Relaxed structures: Pm-3m NiAl(110) on Pnma Ca3AsN(100)

6 cells of NiAl(110) on 1 of Ca3AsN(100), with [1-12] along [001]; the film is strained by −4.1% and −4.3% in the plane and +2.4% along its normal. The learned potential PET-MAD placed the film on the substrate, for up to three pairs of terminations. DFT then relaxed up to 6 Å on each side of the interface, with the rest of the substrate held and the rest of the film rigid, and the same atoms of each slab alone.

The interface (36 Al, 14 As, 42 Ca, 14 N and 36 Ni atoms), relaxed in r2SCAN+rVV10:
142
Lattice="6.6993 0 0 0 9.4959 0 0 0 50.4" pbc="T T F"
Ca 1.332 4.791 7.657
Ca 1.332 9.459 7.655
Ca 3.407 2.374 8.849
N 3.221 4.778 8.812
Ca 3.675 7.122 8.768
N 3.221 9.465 8.811
As 0.198 2.375 8.952
As 0.127 7.126 9.027
Ca 5.29 0.105 10.162
Ca 5.29 4.642 10.163
Ca 1.936 4.881 10.773
Ca 1.935 9.361 10.772
Ca 0.187 2.374 12.138
As 3.398 2.375 12.07
N 6.686 4.754 12.148
Ca 6.471 7.122 12.14
N 6.686 9.49 12.148
As 3.365 7.123 12.264
Ca 4.825 0.17 13.597
Ca 4.825 4.578 13.597
Ca 1.475 4.918 13.996
Ca 1.475 9.326 13.996
As 6.693 2.374 15.384
Ca 3.583 7.122 15.44
N 3.35 0 15.469
Ca 3.116 2.374 15.499
N 3.35 4.748 15.469
As 0.006 7.122 15.555
Ca 5.224 0.17 16.943
Ca 5.224 4.578 16.943
Ca 1.874 4.918 17.342
Ca 1.874 9.326 17.342
As 3.356 2.374 18.729
N 0 0 18.815
Ca 0.234 2.374 18.844
N 0 4.748 18.815
Ca 6.466 7.122 18.785
As 3.343 7.122 18.9
Ca 4.825 0.17 20.288
Ca 4.825 4.578 20.288
Ca 1.475 4.918 20.687
Ca 1.475 9.326 20.687
As 6.693 2.374 22.074
Ca 3.583 7.122 22.131
N 3.35 0 22.16
Ca 3.116 2.374 22.189
N 3.35 4.748 22.16
As 0.006 7.122 22.246
Ca 5.224 0.17 23.633
Ca 5.224 4.578 23.633
Ca 1.874 4.918 24.032
Ca 1.874 9.326 24.032
Ca 0.225 2.372 25.446
As 3.354 2.374 25.418
N 6.697 0.001 25.483
N 6.697 4.739 25.482
Ca 6.483 7.119 25.468
As 3.288 7.121 25.652
Ca 4.862 0.149 26.976
Ca 4.864 4.607 26.971
Ca 1.514 4.857 27.346
Ca 1.51 9.365 27.337
As 6.686 2.343 28.375
As 6.557 7.088 28.458
Ca 3.333 7.12 29.212
N 3.471 0.025 29.336
Ca 2.965 2.365 29.316
N 3.458 4.724 29.332
Ca 5.851 4.613 29.929
Ca 5.882 9.483 29.929
Al 3.071 4.784 31.21
Al 3.088 9.492 31.215
Al 0.86 3.183 32.284
Ni 3.096 7.149 32.342
Al 0.867 7.928 32.256
Ni 0.949 0.79 32.39
Al 5.315 1.63 32.398
Ni 3.09 2.409 32.353
Ni 0.94 5.537 32.399
Al 5.321 6.375 32.37
Ni 5.229 4.004 32.495
Ni 5.238 8.751 32.486
Al 6.46 0.026 34.401
Al 1.994 1.6 34.383
Ni 6.458 2.403 34.435
Al 4.192 3.164 34.434
Ni 1.988 3.979 34.43
Al 6.458 4.775 34.406
Ni 4.203 5.536 34.446
Al 1.995 6.349 34.378
Ni 6.458 7.151 34.419
Al 4.193 7.911 34.424
Ni 1.99 8.727 34.42
Ni 4.202 0.786 34.451
Al 3.094 0.009 36.495
Ni 0.864 0.818 36.459
Al 5.329 1.594 36.489
Ni 3.093 2.38 36.469
Al 0.869 3.19 36.488
Ni 5.334 3.97 36.471
Al 3.095 4.759 36.496
Ni 0.866 5.568 36.457
Al 5.33 6.343 36.485
Ni 3.094 7.129 36.464
Al 0.869 7.938 36.482
Ni 5.333 8.716 36.467
Al 6.447 0.015 38.549
Al 1.981 1.597 38.549
Al 4.214 3.18 38.549
Al 6.447 4.763 38.549
Al 1.981 6.346 38.549
Al 4.214 7.928 38.549
Ni 4.214 0.807 38.558
Ni 6.447 2.389 38.558
Ni 1.981 3.972 38.558
Ni 4.214 5.555 38.558
Ni 6.447 7.137 38.558
Ni 1.981 8.72 38.558
Al 3.097 0.015 40.619
Ni 0.864 0.806 40.58
Al 5.33 1.598 40.619
Ni 3.097 2.389 40.58
Al 0.864 3.18 40.619
Ni 5.33 3.972 40.58
Al 3.097 4.763 40.619
Ni 0.864 5.554 40.58
Al 5.33 6.346 40.619
Ni 3.097 7.137 40.58
Al 0.864 7.928 40.619
Ni 5.33 8.72 40.58
Ni 4.215 0.807 42.584
Ni 6.448 2.39 42.584
Ni 1.982 3.973 42.584
Ni 4.215 5.555 42.584
Ni 6.448 7.138 42.584
Ni 1.982 8.721 42.584
Al 6.448 0.017 42.789
Al 1.982 1.6 42.789
Al 4.215 3.183 42.789
Al 6.448 4.765 42.789
Al 1.982 6.348 42.789
Al 4.215 7.931 42.789

The strained slab of Pm-3m NiAl(110) alone (36 Al and 36 Ni atoms), relaxed in r2SCAN+rVV10:
72
Lattice="6.6993 0 0 0 9.4959 0 0 0 24" pbc="T T F"
Al 3.089 0.006 6.659
Al 5.322 1.589 6.659
Al 0.856 3.172 6.659
Al 3.089 4.754 6.659
Al 5.322 6.337 6.659
Al 0.856 7.92 6.659
Ni 0.856 0.798 6.944
Ni 3.089 2.381 6.944
Ni 5.322 3.963 6.944
Ni 0.856 5.546 6.944
Ni 3.089 7.128 6.944
Ni 5.322 8.711 6.944
Al 6.438 0.006 8.897
Ni 4.205 0.798 8.881
Al 1.972 1.589 8.897
Ni 6.438 2.38 8.881
Al 4.205 3.172 8.897
Ni 1.972 3.963 8.881
Al 6.438 4.754 8.897
Ni 4.205 5.546 8.881
Al 1.972 6.337 8.897
Ni 6.438 7.128 8.881
Al 4.205 7.92 8.897
Ni 1.972 8.711 8.881
Ni 0.856 0.798 10.945
Ni 3.089 2.38 10.945
Ni 5.322 3.963 10.945
Ni 0.856 5.546 10.945
Ni 3.089 7.128 10.945
Ni 5.322 8.711 10.945
Al 3.089 0.006 10.959
Al 5.322 1.589 10.959
Al 0.856 3.172 10.959
Al 3.089 4.754 10.959
Al 5.322 6.337 10.959
Al 0.856 7.92 10.959
Al 6.438 0.006 13.026
Ni 4.205 0.798 13.035
Al 1.972 1.589 13.026
Ni 6.439 2.381 13.035
Al 4.205 3.171 13.026
Ni 1.972 3.963 13.035
Al 6.438 4.754 13.026
Ni 4.205 5.546 13.035
Al 1.972 6.337 13.026
Ni 6.439 7.128 13.035
Al 4.205 7.919 13.026
Ni 1.972 8.711 13.035
Al 3.088 0.006 15.095
Ni 0.855 0.798 15.057
Al 5.321 1.589 15.095
Ni 3.089 2.38 15.057
Al 0.855 3.172 15.095
Ni 5.322 3.963 15.057
Al 3.088 4.754 15.095
Ni 0.855 5.546 15.057
Al 5.321 6.337 15.095
Ni 3.089 7.128 15.057
Al 0.855 7.92 15.095
Ni 5.322 8.711 15.057
Ni 4.206 0.799 17.061
Ni 6.439 2.381 17.061
Ni 1.973 3.964 17.061
Ni 4.206 5.547 17.061
Ni 6.439 7.129 17.061
Ni 1.973 8.712 17.061
Al 6.439 0.009 17.266
Al 1.973 1.591 17.266
Al 4.206 3.174 17.266
Al 6.439 4.757 17.266
Al 1.973 6.339 17.266
Al 4.206 7.922 17.266

The interface (36 Al, 14 As, 42 Ca, 14 N and 36 Ni atoms), relaxed in r2SCAN+rVV10:
142
Lattice="6.6993 0 0 0 9.4959 0 0 0 50.4" pbc="T T F"
Ca 5.583 0.003 7.57
Ca 1.184 4.774 7.655
Ca 3.209 2.331 8.748
N 3.674 9.48 8.713
N 3.094 4.74 8.783
Ca 3.469 7.116 8.782
As 0.074 2.322 8.976
As 0.004 7.115 9.002
Ca 5.177 4.609 10.17
Ca 1.653 9.379 10.375
Ca 4.991 0.146 10.579
Ca 1.873 4.861 10.761
As 3.349 2.382 12.071
Ca 6.502 7.112 12.116
Ca 0.226 2.372 12.156
N 6.664 4.745 12.159
As 3.325 7.176 12.191
N 0.008 9.489 12.174
Ca 4.825 0.17 13.604
Ca 4.825 4.578 13.604
Ca 1.475 4.918 14.003
Ca 1.475 9.326 14.003
As 6.693 2.374 15.39
Ca 3.583 7.122 15.447
N 3.35 0 15.476
Ca 3.116 2.374 15.505
N 3.35 4.748 15.476
As 0.006 7.122 15.562
Ca 5.224 0.17 16.949
Ca 5.224 4.578 16.949
Ca 1.874 4.918 17.348
Ca 1.874 9.326 17.348
As 3.356 2.374 18.735
N 0 0 18.821
N 0 4.748 18.821
Ca 6.466 7.122 18.792
Ca 0.234 2.374 18.85
As 3.343 7.122 18.907
Ca 4.825 0.17 20.294
Ca 4.825 4.578 20.294
Ca 1.475 4.918 20.693
Ca 1.475 9.326 20.693
As 6.693 2.374 22.08
Ca 3.583 7.122 22.137
N 3.35 0 22.166
Ca 3.116 2.374 22.195
N 3.35 4.748 22.166
As 0.006 7.122 22.252
Ca 5.224 0.17 23.639
Ca 5.224 4.578 23.639
Ca 1.874 4.918 24.038
Ca 1.874 9.326 24.038
Ca 6.482 7.114 25.446
N 0.012 0.005 25.476
As 3.362 2.346 25.469
Ca 0.231 2.385 25.472
N 0.005 4.746 25.491
As 3.297 7.122 25.633
Ca 5.019 0.118 27.046
Ca 4.875 4.641 27
Ca 1.643 9.332 27.237
Ca 1.519 4.909 27.388
As 6.63 2.382 28.399
As 6.472 7.126 28.425
Ca 3.092 2.351 29.334
Ca 3.461 7.176 29.34
N 3.471 4.744 29.39
N 2.793 9.476 29.476
Ca 0.341 0.026 30.013
Ca 5.897 4.652 29.988
Al 3.086 4.759 31.258
Al 3.139 9.489 31.344
Al 5.356 1.567 32.368
Ni 3.131 2.378 32.439
Al 0.894 3.136 32.354
Ni 3.139 7.092 32.432
Ni 0.979 5.487 32.484
Al 5.364 6.326 32.47
Al 0.913 7.867 32.477
Ni 5.29 8.707 32.487
Ni 0.987 0.751 32.573
Ni 5.26 3.954 32.559
Ni 4.24 0.755 34.507
Al 2.038 1.575 34.503
Ni 6.485 2.348 34.499
Al 4.233 3.125 34.508
Ni 2.027 3.942 34.51
Al 6.494 4.721 34.485
Ni 4.243 5.498 34.536
Al 2.035 6.308 34.476
Ni 6.484 7.095 34.535
Al 4.236 7.884 34.478
Ni 2.029 8.696 34.532
Al 6.473 9.468 34.494
Ni 5.372 3.921 36.55
Ni 0.903 5.519 36.547
Ni 3.136 7.095 36.543
Ni 0.901 0.773 36.553
Al 5.367 1.549 36.568
Ni 3.136 2.347 36.562
Al 0.905 3.145 36.568
Al 3.133 4.72 36.582
Al 5.366 6.297 36.579
Al 0.907 7.893 36.578
Ni 5.37 8.67 36.553
Al 3.139 9.47 36.581
Ni 4.253 0.764 38.645
Al 2.019 1.555 38.636
Ni 6.486 2.347 38.645
Al 4.252 3.138 38.636
Ni 2.02 3.93 38.645
Al 6.486 4.721 38.636
Ni 4.253 5.512 38.645
Al 2.019 6.303 38.636
Ni 6.486 7.095 38.645
Al 4.252 7.886 38.636
Ni 2.02 8.678 38.645
Al 6.486 9.469 38.636
Ni 0.903 0.764 40.667
Al 5.369 1.556 40.705
Ni 3.136 2.347 40.667
Al 0.903 3.138 40.705
Ni 5.369 3.93 40.667
Al 3.136 4.721 40.705
Ni 0.903 5.512 40.667
Al 5.369 6.303 40.705
Ni 3.136 7.095 40.667
Al 0.903 7.886 40.705
Ni 5.369 8.678 40.667
Al 3.136 9.469 40.705
Ni 4.254 0.765 42.671
Ni 6.487 2.348 42.671
Ni 2.021 3.931 42.671
Ni 4.254 5.513 42.671
Ni 6.487 7.096 42.671
Ni 2.021 8.679 42.671
Al 2.021 1.558 42.876
Al 4.254 3.14 42.876
Al 6.487 4.723 42.876
Al 2.021 6.306 42.876
Al 4.254 7.888 42.876
Al 6.487 9.471 42.876
